Relaxed surfaces of Al3F11 (I41/amd)

Miller indices refer to the conventional cell with roughly a = 6.8 Å, c = 29.2 Å. A slab's termination, or an adsorbate's site, needn't be the most stable one. Unless it was free, the lattice is the bulk crystal's, which may come from another functional.

A (001) slab (12 Al and 44 F atoms), relaxed in r2SCAN:
56
Lattice="6.8056 0 0 0 6.8056 0 0 0 28.5212" pbc="T T F"
F 0.776 0.51 6.824
F 6.03 2.892 6.824
F 0 5.104 7.704
Al 0.141 0.006 8.254
Al 6.664 3.397 8.254
F 3.403 1.701 8.422
F 0 1.701 8.877
F 1.264 3.809 9.346
F 5.541 6.399 9.346
F 5.434 3.817 9.438
F 1.371 6.392 9.438
F 3.403 1.701 9.822
F 3.403 5.104 10.021
Al 1.714 5.068 10.607
Al 5.092 5.14 10.607
F 0 1.701 11.165
F 0 5.104 11.156
F 2.128 3.806 11.817
F 4.676 3.864 11.843
F 2.129 6.344 11.843
F 4.678 6.402 11.817
F 3.403 1.701 12.438
F 0 1.701 12.572
Al 3.396 0.005 13.038
Al 3.409 3.397 13.038
F 3.403 5.104 13.612
F 2.133 0.438 14.262
F 4.666 0.431 14.259
F 2.139 2.971 14.259
F 4.673 2.965 14.262
F 0 1.701 14.909
Al 1.707 1.708 15.483
Al 5.099 1.695 15.483
F 3.403 5.104 15.949
F 3.403 1.701 16.083
F 1.298 0.426 16.704
F 5.565 0.428 16.678
F 1.24 2.975 16.678
F 5.507 2.976 16.704
F 0 5.104 17.365
F 3.403 5.104 17.356
Al 0.036 0.013 17.914
Al 6.77 3.39 17.914
F 0 1.701 18.5
F 3.403 1.701 18.699
F 1.288 3.733 19.084
F 5.518 6.476 19.084
F 5.511 3.84 19.175
F 1.295 6.368 19.175
F 3.403 5.104 19.644
F 3.403 1.701 20.099
Al 1.707 4.963 20.267
Al 5.099 5.246 20.267
F 0 5.104 20.817
F 2.212 4.328 21.697
F 4.594 5.88 21.697

A (001) slab (12 Al and 44 F atoms), relaxed in r2SCAN with the first 23 atoms held:
56
Lattice="6.8056 0 0 0 6.8056 0 0 0 27.8858" pbc="T T F"
F 3.403 1.701 11.204
F 1.27 0.431 11.829
F 5.535 0.431 11.829
F 1.27 2.971 11.829
F 5.535 2.971 11.829
F 0 5.104 12.467
F 3.403 5.104 12.525
Al 0 0 13.044
Al 0 3.403 13.044
F 0 1.701 13.625
F 1.272 3.832 14.261
F 5.533 3.832 14.261
F 1.272 6.376 14.261
F 5.533 6.376 14.261
F 3.403 5.104 14.896
Al 1.702 5.104 15.478
Al 5.104 5.104 15.478
F 0 1.701 15.996
F 0 5.104 16.054
F 2.133 3.834 16.692
F 4.673 3.834 16.692
F 2.133 6.374 16.692
F 4.673 6.374 16.692
F 2.179 3.891 6.973
F 4.626 3.891 6.973
F 2.179 6.317 6.973
F 4.626 6.317 6.973
F 3.403 1.701 7.585
Al 3.403 3.436 8.166
Al 3.403 6.772 8.166
F 0 5.104 8.401
F 3.403 5.104 8.86
F 2.131 0.43 9.397
F 4.675 0.43 9.397
F 2.131 2.973 9.397
F 4.675 2.973 9.397
F 0 5.104 9.792
F 0 1.701 10.025
Al 1.706 1.701 10.585
Al 5.099 1.701 10.585
F 3.403 5.104 11.12
F 3.403 1.701 17.531
Al 3.403 3.467 17.835
Al 3.403 6.742 17.835
F 3.403 5.104 18.516
F 0 1.701 18.846
F 2.086 0.272 19.152
F 4.719 0.272 19.152
F 2.086 3.131 19.152
F 4.719 3.131 19.152
Al 1.498 1.701 19.877
Al 5.308 1.701 19.877
F 0 5.104 20.096
F 3.403 1.701 20.715
F 0 1.701 21.059
F 0 5.104 21.716

A (112) slab (36 Al and 132 F atoms), relaxed in r2SCAN with the first 60 atoms held:
168
Lattice="9.6245 0 0 0 15.3738 0 0 0 27.285" pbc="T T F"
F 6.015 4.487 11.184
F 8.421 12.174 11.184
F 1.203 5.538 11.53
F 3.609 13.224 11.53
F 3.609 3.702 11.568
F 1.203 11.389 11.568
Al 2.406 2.363 11.751
F 4.219 6.208 11.752
F 7.812 6.208 11.751
Al 2.406 10.05 11.751
F 0.593 13.895 11.752
F 6.625 13.895 11.751
F 1.203 1.021 11.936
F 3.609 8.708 11.936
F 1.203 6.87 11.969
F 3.609 14.556 11.969
F 8.421 0.227 12.314
F 6.015 7.914 12.314
Al 4.812 4.674 12.513
Al 0 12.361 12.513
F 3.609 1.434 12.712
F 1.203 9.121 12.712
F 6.015 0.641 13.089
F 8.421 2.479 13.056
F 8.421 8.328 13.089
F 6.015 10.166 13.056
F 1.813 3.14 13.274
F 5.405 3.14 13.274
Al 7.218 6.985 13.274
F 2.999 10.827 13.274
F 9.031 10.827 13.274
Al 7.219 14.672 13.274
F 8.421 3.811 13.495
F 6.015 5.646 13.457
F 6.015 11.498 13.495
F 8.421 13.333 13.457
F 3.609 4.862 13.841
F 1.203 12.549 13.841
Al 4.812 1.61 14.036
Al 0 9.297 14.036
F 8.421 6.061 14.236
F 6.015 13.748 14.236
F 1.203 5.264 14.616
F 3.609 12.951 14.616
F 4.216 0.078 14.798
F 7.815 0.078 14.798
Al 2.406 3.921 14.798
F 0.596 7.765 14.798
F 6.622 7.765 14.798
Al 2.406 11.608 14.798
F 3.609 2.578 14.98
F 1.203 10.265 14.98
F 6.015 1.781 15.359
F 8.421 9.468 15.359
Al 0 6.232 15.56
Al 4.812 13.919 15.56
F 1.203 2.98 15.755
F 3.609 10.667 15.755
F 6.015 4.031 16.101
F 8.421 11.718 16.101
F 6.425 3.101 6.195
F 8.011 10.788 6.195
F 5.699 5.444 6.278
F 8.737 13.131 6.278
F 0.374 6.92 6.583
F 4.438 14.607 6.583
F 5.699 6.758 6.777
F 8.738 14.445 6.777
F 8.37 5.154 6.978
F 6.067 12.841 6.978
F 1.864 0.015 7.243
F 2.948 7.702 7.243
Al 7.248 3.921 7.329
Al 7.189 11.608 7.329
F 3.689 1.702 7.827
F 1.123 9.389 7.827
Al 0.052 6.168 8.008
Al 4.76 13.855 8.008
F 8.356 2.849 8.138
F 6.081 10.535 8.138
F 3.634 3.911 8.319
F 1.178 11.598 8.319
F 1.186 2.141 8.527
F 3.626 9.828 8.527
Al 2.478 0.799 8.647
F 0.592 4.594 8.594
Al 2.334 8.486 8.647
F 4.221 12.281 8.594
F 6.51 4.612 8.732
F 3.616 5.262 8.75
F 7.926 12.299 8.732
F 1.196 12.949 8.75
F 1.153 7.088 9.025
F 3.659 14.775 9.025
F 8.334 6.389 9.163
F 6.103 14.076 9.163
Al 0.02 3.068 9.449
Al 4.792 10.755 9.449
F 3.59 7.574 9.682
F 1.222 15.261 9.682
F 6.008 6.775 10.041
F 8.429 14.462 10.041
F 9.003 1.586 10.245
Al 7.194 5.45 10.242
F 5.434 9.273 10.245
Al 7.243 13.137 10.242
F 2.986 1.587 10.253
F 8.424 4.126 10.317
F 1.826 9.274 10.253
F 6.013 11.813 10.317
F 1.178 3.301 10.797
F 3.635 10.988 10.797
Al 0.031 0.053 10.978
Al 4.781 7.74 10.978
F 8.374 2.241 16.157
F 6.063 9.928 16.157
Al 7.208 0.868 16.328
F 2.973 4.723 16.34
F 9.029 4.716 16.333
Al 7.229 8.554 16.328
F 1.839 12.41 16.34
F 5.407 12.403 16.333
F 8.407 7.198 16.51
F 6.03 14.885 16.51
F 5.987 5.64 16.749
F 8.45 13.327 16.749
F 1.227 6.422 16.85
F 3.585 14.108 16.85
Al 9.62 3.176 17.066
Al 4.817 10.863 17.066
F 8.411 0.109 17.408
F 6.026 7.796 17.408
F 3.574 0.905 17.684
F 1.238 8.591 17.684
F 0.612 1.665 17.82
F 3.873 6.622 17.752
F 4.2 9.352 17.82
F 0.939 14.309 17.752
F 6.517 1.636 17.86
Al 2.285 5.466 17.93
F 7.919 9.323 17.86
Al 2.527 13.153 17.93
F 1.183 4.089 18.029
F 3.629 11.776 18.029
F 3.573 2.215 18.178
F 1.24 9.902 18.178
Al 5.148 5.25 18.255
Al 9.289 12.937 18.255
F 8.459 3.391 18.45
F 5.978 11.078 18.45
F 3.671 4.479 18.681
F 1.141 12.166 18.681
F 6.155 3.983 18.773
F 8.281 11.67 18.773
Al 0.013 0.347 18.854
Al 4.799 8.033 18.854
Al 7.135 2.52 19.256
F 1.82 6.208 19.346
Al 7.302 10.207 19.256
F 2.992 13.894 19.346
F 5.595 6.445 19.404
F 8.842 14.132 19.404
F 8.346 1.261 19.642
F 6.091 8.948 19.642
F 1.194 0.403 20.01
F 3.618 8.09 20.01
F 6.44 2.499 20.739
F 7.997 10.186 20.739

A (101) slab (24 Al and 88 F atoms), relaxed in r2SCAN with the first 40 atoms held:
112
Lattice="6.8056 0 0 -3.4028 14.9925 0 0 0 27.1759" pbc="T T F"
F -0.429 2.494 11.381
F 3.832 2.494 11.381
F -1.701 8.203 11.405
Al 5.104 1.211 11.523
F 0.431 14.923 11.667
F 2.972 14.923 11.667
F 0.431 4.863 11.931
F 2.971 4.863 11.931
F -1.701 10.512 11.943
F 1.701 12.869 12.493
Al 1.701 5.952 12.628
Al 0 13.448 12.628
Al 3.403 13.448 12.628
F -1.701 14.026 12.762
F 5.104 1.392 13.312
F 0.431 7.041 13.324
F 2.971 7.041 13.324
F -0.431 11.973 13.588
F 3.834 11.973 13.588
Al -1.701 10.692 13.732
F 5.104 3.7 13.85
F -0.429 9.409 13.874
F 3.832 9.409 13.874
F 1.701 4.987 14.15
F 0.431 14.347 14.141
F 2.972 14.347 14.141
F 5.104 5.066 14.168
F 5.104 7.374 14.706
Al 5.104 0.439 14.837
Al 0 7.935 14.837
Al 3.403 7.935 14.837
F 1.701 8.502 14.969
F 3.832 1.527 15.531
F 6.376 1.527 15.531
F 1.701 10.811 15.507
F -1.701 10.867 15.52
F 0.431 6.464 15.798
F 2.971 6.464 15.798
F 1.701 12.176 15.825
Al 1.701 5.179 15.942
F -2.211 12.503 5.733
F 5.437 2.687 6.698
F -0.127 12.95 6.948
F 5.251 4.983 7.015
F -0.427 10.429 7.099
Al -1.524 11.855 7.074
F 3.892 10.588 7.266
F 5.141 6.345 7.375
F 4.206 0.706 7.52
F 1.613 6.919 7.599
F 1.714 9.69 8.116
Al 5.004 2.031 8.194
F -1.694 8.705 8.237
F 0.903 12.46 8.301
Al -0.012 9.337 8.443
Al 3.448 9.38 8.467
F -1.8 12.257 8.777
F -0.433 3.006 8.943
F 3.764 3.081 8.891
Al 1.684 6.644 9.274
F 3.027 7.962 9.332
F -1.637 14.671 9.264
F 0.41 5.397 9.431
F 2.963 5.405 9.419
F 0.382 7.997 9.422
F 1.74 1.03 9.627
F 5.153 1.04 9.743
F -0.43 10.419 9.74
F 3.778 10.385 9.84
F 1.696 3.382 10.31
Al -0.008 3.943 10.416
Al 3.389 3.96 10.424
F 5.092 4.525 10.539
Al -1.715 11.518 10.456
F 5.102 6.832 11.105
F 1.712 6.863 11.089
F -0.44 12.572 11.083
F 3.823 12.579 11.085
F 0.458 3.869 16.022
F -1.374 13.177 16.001
F 2.986 3.901 16.147
F 3.828 8.833 16.334
F -0.398 8.851 16.328
F 1.499 14.526 16.336
F -1.461 14.552 16.276
F 1.759 1.826 16.92
Al 0.055 2.447 17.033
Al 3.459 2.41 17.074
Al -1.688 9.842 17.112
F 5.15 2.984 17.171
F 3.151 13.43 17.429
F 1.628 5.367 17.731
F 3.857 11.032 17.706
F 5.156 5.427 17.798
F -0.369 11.055 17.77
F 6.463 0.948 18.009
F 3.991 0.96 18.127
Al 1.853 14.648 18.079
F 5.155 6.796 18.155
F 0.505 3.329 18.504
F 0.461 13.51 18.477
F 3.032 3.235 18.617
F -1.649 9.067 18.605
Al 3.381 12.359 18.749
F 1.865 11.549 19.081
Al 1.842 4.407 19.236
Al 0.026 11.954 19.195
F -1.811 12.539 19.349
F 2.628 13.884 19.58
F 2.917 5.556 19.866
F 1.152 4.096 20.736
F 0.011 11.595 20.79

A (114) slab (36 Al and 132 F atoms), relaxed in r2SCAN with the first 60 atoms held:
168
Lattice="9.6245 0 0 4.8123 17.4879 0 0 0 25.9737" pbc="T T F"
F 10.828 14.148 10.816
F 4.216 2.386 10.978
F 7.815 2.386 10.978
F 6.015 8.111 11.139
Al 4.812 0.707 11.313
F 3.609 7.254 11.305
Al 7.218 9.451 11.312
F 10.828 11.66 11.328
F 13.234 15.929 11.26
F 8.421 10.796 11.485
F 6.625 16.519 11.649
F 10.218 16.519 11.649
F 3.609 4.751 11.807
F 6.015 12.578 11.933
F 6.015 3.883 11.965
Al 2.406 6.096 11.982
F 8.421 8.308 12
Al 9.625 14.839 11.982
F 13.234 17.1 12.032
F 10.828 7.44 12.158
F 9.031 13.16 12.316
F 12.624 13.16 12.316
F 6.015 1.395 12.48
F 3.609 0.531 12.637
Al 7.219 2.74 12.652
F 10.828 4.938 12.66
Al 9.625 11.484 12.652
F 6.015 13.749 12.705
F 8.421 4.08 12.825
F 6.622 9.805 12.987
F 10.221 9.805 12.987
F 8.421 15.531 13.148
F 8.421 1.592 13.337
F 6.015 5.861 13.269
Al 9.625 8.127 13.322
F 10.828 14.673 13.314
Al 7.219 16.871 13.321
F 1.203 0.727 13.494
F 2.999 6.451 13.658
F 9.031 6.451 13.658
F 10.828 12.171 13.816
F 3.609 2.51 13.942
Al 9.625 4.771 13.991
F 6.015 7.032 14.041
F 8.421 11.303 13.974
Al 12.031 13.515 13.991
F 6.015 15.728 14.009
F 13.234 14.859 14.167
F 6.625 3.092 14.325
F 10.218 3.092 14.325
F 8.421 8.815 14.489
F 10.828 7.951 14.646
Al 9.624 1.416 14.661
F 3.609 3.681 14.714
Al 7.218 10.159 14.661
F 3.609 12.357 14.669
F 6.015 11.5 14.834
F 7.815 17.225 14.996
F 13.841 17.225 14.996
F 10.828 5.462 15.157
F 9.546 3.646 6.001
F 11.165 11.767 6.172
F 2.904 1.882 6.645
F 7.751 9.235 6.611
F 10.43 14.222 6.972
F 1.816 5.708 7.238
F 5.942 14.236 7.193
F 2.971 0.602 7.265
F 9.879 1.327 7.411
F 13.156 13.461 7.377
Al 9.754 3.127 7.513
Al 12.088 12.127 7.452
F 6.965 1.578 7.677
F 3.569 10.885 7.924
F 10.685 15.279 7.854
Al 7.326 8.553 8.048
F 13.847 15.914 8.041
F 8.318 7.175 8.115
F 5.995 9.987 8.197
F 7.733 16.025 8.32
Al 14.338 17.46 8.44
F 1.382 3.683 8.537
Al 4.935 14.074 8.492
F 5.905 7.567 8.581
F 8.522 3.166 8.698
Al 2.419 5.335 8.716
F 10.179 8.116 8.838
F 3.563 6.693 8.85
F 5.378 12.393 8.935
F 11.324 12.426 8.971
F 3.661 4.211 9.25
Al 7.148 2.023 9.294
Al 4.837 10.717 9.285
F 11.278 8.856 9.39
F 8.376 0.626 9.466
F 6.022 3.396 9.462
F 6.038 17.478 9.462
F 4.176 9.089 9.683
F 7.828 9.169 9.657
F 13.208 13.942 9.807
F 5.916 14.92 9.753
Al 7.281 16.144 9.94
F 5.972 0.879 9.979
Al 4.804 7.423 9.967
F 8.456 5.08 10.083
F 3.608 0.045 10.2
F 1.746 5.695 10.298
F 5.394 5.737 10.315
F 3.573 11.465 10.399
Al 4.826 4.059 10.642
F 5.98 10.593 10.668
Al 12.036 12.819 10.65
F 8.419 14.971 10.659
F 8.403 6.261 10.832
Al 2.409 6.803 15.323
F 8.432 4.581 15.382
F 6.016 9.022 15.407
F 8.402 13.348 15.392
Al 4.839 15.57 15.366
F 3.573 8.151 15.576
F 11.444 13.823 15.726
F 5.429 13.91 15.692
F 8.356 2.096 15.764
F 6.036 0.122 15.949
F 1.16 1.294 16.026
Al 7.161 3.45 16.001
Al 4.857 12.185 16.008
F 3.684 1.584 16.119
F 3.608 5.707 16.136
F 8.43 14.495 16.194
F 6.079 4.894 16.263
F 4.161 10.515 16.281
F 7.865 10.54 16.275
Al 2.5 0.238 16.605
F 6.091 16.371 16.589
F 5.766 2.598 16.738
Al 4.787 8.913 16.725
F 13.289 15.395 16.742
F 11.027 10.985 16.755
F 11.305 7.17 17.002
F 5.332 7.25 17.145
F 3.647 12.853 17.128
F 6.037 11.938 17.29
F 8.699 16.802 17.335
Al 12.12 14.19 17.353
Al 4.878 5.546 17.5
F 10.8 15.435 17.526
Al 10.541 17.143 17.501
Al 4.213 2.244 17.591
F 10.133 11.648 17.621
F 7.865 3.345 17.811
F 3.899 3.888 17.844
F 5.875 9.613 17.936
F 3.463 8.788 18.038
Al 7.367 10.694 17.987
F 2.643 1.375 18.11
F 7.642 1.775 18.162
F 10.557 4.389 18.245
F 12.068 17.466 18.367
F 5.086 1.056 18.514
Al 2.395 7.528 18.534
F 8.293 9.413 18.536
F 3.522 6.24 18.628
F 5.884 5.187 18.775
F 7.952 11.995 18.844
F 11.996 13.879 18.966
F 10.424 5.498 19.094
F 11.13 7.842 19.849
